Relaxed structures: Fm-3m NaH(100) on Fm-3m KCl(100)

9 cells of NaH(100) on 5 of KCl(100), with [01-1] along [01-3]; the film is strained by −2.3% and −2.3% in the plane and +0.9% along its normal. The learned potential PET-MAD placed the film on the substrate, for up to three pairs of terminations. DFT then relaxed up to 6 Å on each side of the interface, with the rest of the substrate held and the rest of the film rigid, and the same atoms of each slab alone.

The interface (30 Cl, 72 H, 30 K and 72 Na atoms), relaxed in r2SCAN+rVV10:
204
Lattice="4.4126 8.8252 0 -8.8252 4.4126 0 0 0 50.4" pbc="T T F"
Cl -0.002 0.002 7.498
K -2.207 2.208 7.524
Cl -4.415 4.414 7.498
Cl -0.002 4.414 7.498
K -6.62 6.621 7.524
K -2.207 6.621 7.524
K 2.205 6.621 7.524
Cl -4.415 8.827 7.498
Cl -0.002 8.827 7.498
K -2.207 11.033 7.524
Cl -2.204 2.209 10.617
K -8.818 4.418 10.616
K -4.405 4.418 10.616
K 0.007 4.418 10.616
Cl -6.617 6.622 10.617
Cl -2.204 6.622 10.617
Cl 2.209 6.622 10.617
K -4.405 8.83 10.616
K 0.007 8.83 10.616
Cl -2.204 11.035 10.617
Cl 0 0 13.741
K -2.206 2.206 13.741
Cl -4.413 4.413 13.741
Cl 0 4.413 13.741
K -6.619 6.619 13.741
K -2.206 6.619 13.741
K 2.206 6.619 13.741
Cl -4.413 8.825 13.741
Cl 0 8.825 13.741
K -2.206 11.031 13.741
K 0 0 16.861
Cl -2.206 2.206 16.861
K -4.413 4.413 16.861
K 0 4.413 16.861
Cl -6.619 6.619 16.861
Cl -2.206 6.619 16.861
Cl 2.206 6.619 16.861
K -4.413 8.825 16.861
K 0 8.825 16.861
Cl -2.206 11.031 16.861
Cl -0.002 0.002 19.973
K -2.205 2.213 19.968
Cl -4.415 4.417 19.979
Cl -0.003 4.42 19.972
K -6.624 6.621 19.964
K -2.21 6.626 19.967
K 2.205 6.622 19.953
Cl -4.417 8.829 19.975
Cl 0.001 8.83 19.97
K -2.207 11.033 19.967
K -0.007 8.805 23.05
K -0.029 0.017 23.055
Cl -2.177 2.254 23.083
K -4.417 4.419 23.055
K 0.027 4.417 23.054
Cl -6.65 6.587 23.072
Cl 2.203 6.625 23.05
Cl -2.245 6.66 23.079
K -4.407 8.86 23.06
Cl -2.168 11.012 23.079
Na -7.224 6.006 25.93
Na -2.827 7.331 25.948
Na -1.486 10.434 25.949
H -0.63 0.728 25.975
Na -1.503 2.935 25.963
H 0.731 3.801 25.972
H -0.62 8.203 25.959
H -3.693 9.564 25.993
H -3.696 2.267 26.203
H -6.565 3.805 26.184
H -2.145 5.14 26.2
Na 0.069 5.995 26.208
H -5.032 6.689 26.181
Na -5.886 8.903 26.227
Na 1.572 8.879 26.21
Na -4.367 11.775 26.225
Na -4.356 4.478 26.393
H 2.262 6.686 26.392
Na -0.655 0.808 28.53
H -1.419 2.98 28.531
Na 0.76 3.726 28.529
H -7.301 5.967 28.529
H -2.867 7.415 28.53
Na -0.695 8.178 28.529
Na -3.613 9.594 28.53
H -1.442 10.357 28.53
Na -3.637 2.253 28.563
Na -6.58 3.751 28.56
H -4.361 4.476 28.64
Na -2.137 5.2 28.562
H 0.044 5.953 28.576
Na -5.087 6.696 28.56
Na 2.258 6.683 28.628
H -5.84 8.877 28.58
H 1.529 8.897 28.576
H -4.349 11.822 28.58
H -0.683 0.797 30.977
H -3.625 2.268 30.977
Na -1.418 3.004 30.977
H -6.566 3.739 30.977
H 0.788 3.739 30.977
Na -4.36 4.475 30.977
H -2.154 5.21 30.977
Na -7.302 5.946 30.977
Na 0.053 5.946 30.977
H -5.096 6.681 30.977
H 2.259 6.681 30.977
Na -2.889 7.416 30.977
H -0.683 8.152 30.977
Na -5.831 8.887 30.977
Na 1.523 8.887 30.977
H -3.625 9.623 30.977
Na -1.418 10.358 30.977
Na -4.36 11.829 30.977
Na -0.683 0.797 33.378
Na -3.625 2.268 33.378
H -1.418 3.004 33.378
Na -6.566 3.739 33.378
Na 0.788 3.739 33.378
H -4.36 4.475 33.378
Na -2.154 5.21 33.378
H -7.302 5.946 33.378
H 0.053 5.946 33.378
Na -5.096 6.681 33.378
Na 2.259 6.681 33.378
H -2.889 7.416 33.378
Na -0.683 8.152 33.378
H -5.831 8.887 33.378
H 1.523 8.887 33.378
Na -3.625 9.623 33.378
H -1.418 10.358 33.378
H -4.36 11.829 33.378
H -0.683 0.797 35.78
H -3.625 2.268 35.78
Na -1.418 3.004 35.78
H -6.566 3.739 35.78
H 0.788 3.739 35.78
Na -4.36 4.475 35.78
H -2.154 5.21 35.78
Na -7.302 5.946 35.78
Na 0.053 5.946 35.78
H -5.096 6.681 35.78
H 2.259 6.681 35.78
Na -2.889 7.416 35.78
H -0.683 8.152 35.78
Na -5.831 8.887 35.78
Na 1.523 8.887 35.78
H -3.625 9.623 35.78
Na -1.418 10.358 35.78
Na -4.36 11.829 35.78
Na -0.683 0.797 38.181
Na -3.625 2.268 38.181
H -1.418 3.004 38.181
Na -6.566 3.739 38.181
Na 0.788 3.739 38.181
H -4.36 4.475 38.181
Na -2.154 5.21 38.181
H -7.302 5.946 38.181
H 0.053 5.946 38.181
Na -5.096 6.681 38.181
Na 2.259 6.681 38.181
H -2.889 7.416 38.181
Na -0.683 8.152 38.181
H -5.831 8.887 38.181
H 1.523 8.887 38.181
Na -3.625 9.623 38.181
H -1.418 10.358 38.181
H -4.36 11.829 38.181
H -0.677 0.805 40.566
H -3.619 2.276 40.566
Na -1.41 3.01 40.573
H -6.56 3.747 40.566
H 0.794 3.747 40.566
Na -4.352 4.481 40.573
H -2.148 5.218 40.566
Na -7.293 5.951 40.573
Na 0.061 5.951 40.573
H -5.09 6.689 40.566
H 2.265 6.689 40.566
Na -2.881 7.422 40.573
H -0.677 8.159 40.566
Na -5.823 8.893 40.573
Na 1.532 8.893 40.573
H -3.619 9.63 40.566
Na -1.41 10.364 40.573
Na -4.352 11.835 40.573
Na -0.682 0.797 42.964
Na -3.624 2.268 42.964
H -1.42 3.006 42.979
Na -6.565 3.738 42.964
Na 0.789 3.738 42.964
H -4.361 4.477 42.979
Na -2.153 5.209 42.964
H -7.303 5.948 42.979
H 0.051 5.948 42.979
Na -5.095 6.68 42.964
Na 2.26 6.68 42.964
H -2.89 7.418 42.979
Na -0.682 8.151 42.964
H -5.832 8.889 42.979
H 1.522 8.889 42.979
Na -3.624 9.622 42.964
H -1.42 10.36 42.979
H -4.361 11.831 42.979

The strained slab of Fm-3m NaH(100) alone (72 H and 72 Na atoms), relaxed in r2SCAN+rVV10:
144
Lattice="4.4126 8.8252 0 -8.8252 4.4126 0 0 0 30.24" pbc="T T F"
H -0.678 0.8 6.726
H -3.624 2.271 6.736
Na -1.411 3.009 6.739
H -6.564 3.745 6.736
H 0.788 3.743 6.726
H -2.15 5.212 6.734
Na -7.3 5.944 6.74
Na 0.058 5.947 6.738
H -5.092 6.685 6.734
H 2.261 6.684 6.726
Na -2.888 7.421 6.738
H -0.68 8.158 6.723
Na -5.825 8.891 6.742
Na 1.528 8.886 6.741
H -3.624 9.625 6.725
Na -1.411 10.357 6.738
Na -4.358 11.831 6.74
Na -4.356 4.476 6.758
Na -0.68 0.801 9.133
Na -3.622 2.267 9.135
H -1.416 3.006 9.139
Na -6.567 3.74 9.135
Na 0.789 3.738 9.133
H -4.36 4.478 9.138
Na -2.15 5.212 9.135
H -7.303 5.952 9.139
H 0.054 5.952 9.137
Na -5.094 6.684 9.135
Na 2.26 6.683 9.14
H -2.888 7.423 9.137
Na -0.684 8.154 9.133
H -5.832 8.893 9.139
H 1.524 8.89 9.138
Na -3.621 9.624 9.134
H -1.42 10.36 9.139
H -4.36 11.833 9.139
H -0.681 0.799 11.515
H -3.623 2.27 11.515
Na -1.417 3.006 11.515
H -6.565 3.741 11.515
H 0.79 3.741 11.515
Na -4.358 4.476 11.515
H -2.152 5.212 11.515
Na -7.3 5.947 11.515
Na 0.054 5.947 11.515
H -5.094 6.683 11.515
H 2.26 6.683 11.515
Na -2.888 7.418 11.515
H -0.681 8.153 11.515
Na -5.829 8.889 11.515
Na 1.525 8.889 11.515
H -3.623 9.624 11.515
Na -1.417 10.36 11.515
Na -4.358 11.831 11.515
Na -0.681 0.799 13.916
Na -3.623 2.27 13.916
H -1.417 3.006 13.916
Na -6.565 3.741 13.916
Na 0.79 3.741 13.916
H -4.358 4.476 13.916
Na -2.152 5.212 13.916
H -7.3 5.947 13.916
H 0.054 5.947 13.916
Na -5.094 6.683 13.916
Na 2.26 6.683 13.916
H -2.888 7.418 13.916
Na -0.681 8.153 13.916
H -5.829 8.889 13.916
H 1.525 8.889 13.916
Na -3.623 9.624 13.916
H -1.417 10.36 13.916
H -4.358 11.831 13.916
H -0.681 0.799 16.318
H -3.623 2.27 16.318
Na -1.417 3.006 16.318
H -6.565 3.741 16.318
H 0.79 3.741 16.318
Na -4.358 4.476 16.318
H -2.152 5.212 16.318
Na -7.3 5.947 16.318
Na 0.054 5.947 16.318
H -5.094 6.683 16.318
H 2.26 6.683 16.318
Na -2.888 7.418 16.318
H -0.681 8.153 16.318
Na -5.829 8.889 16.318
Na 1.525 8.889 16.318
H -3.623 9.624 16.318
Na -1.417 10.36 16.318
Na -4.358 11.831 16.318
Na -0.681 0.799 18.719
Na -3.623 2.27 18.719
H -1.417 3.006 18.719
Na -6.565 3.741 18.719
Na 0.79 3.741 18.719
H -4.358 4.476 18.719
Na -2.152 5.212 18.719
H -7.3 5.947 18.719
H 0.054 5.947 18.719
Na -5.094 6.683 18.719
Na 2.26 6.683 18.719
H -2.888 7.418 18.719
Na -0.681 8.153 18.719
H -5.829 8.889 18.719
H 1.525 8.889 18.719
Na -3.623 9.624 18.719
H -1.417 10.36 18.719
H -4.358 11.831 18.719
H -0.675 0.807 21.104
H -3.617 2.278 21.104
Na -1.408 3.011 21.111
H -6.559 3.748 21.104
H 0.795 3.749 21.104
Na -4.35 4.482 21.111
H -2.146 5.219 21.104
Na -7.292 5.953 21.111
Na 0.062 5.953 21.111
H -5.088 6.69 21.104
H 2.266 6.69 21.104
Na -2.879 7.424 21.111
H -0.675 8.161 21.104
Na -5.821 8.895 21.111
Na 1.533 8.895 21.111
H -3.617 9.632 21.104
Na -1.408 10.366 21.111
Na -4.35 11.836 21.111
Na -0.68 0.798 23.502
Na -3.622 2.269 23.502
H -1.418 3.008 23.517
Na -6.564 3.74 23.502
Na 0.79 3.74 23.502
H -4.36 4.478 23.517
Na -2.151 5.211 23.502
H -7.301 5.949 23.517
H 0.053 5.949 23.517
Na -5.093 6.682 23.502
Na 2.261 6.682 23.502
H -2.889 7.42 23.517
Na -0.68 8.153 23.502
H -5.831 8.891 23.517
H 1.524 8.891 23.517
Na -3.622 9.624 23.502
H -1.418 10.362 23.517
H -4.36 11.833 23.517
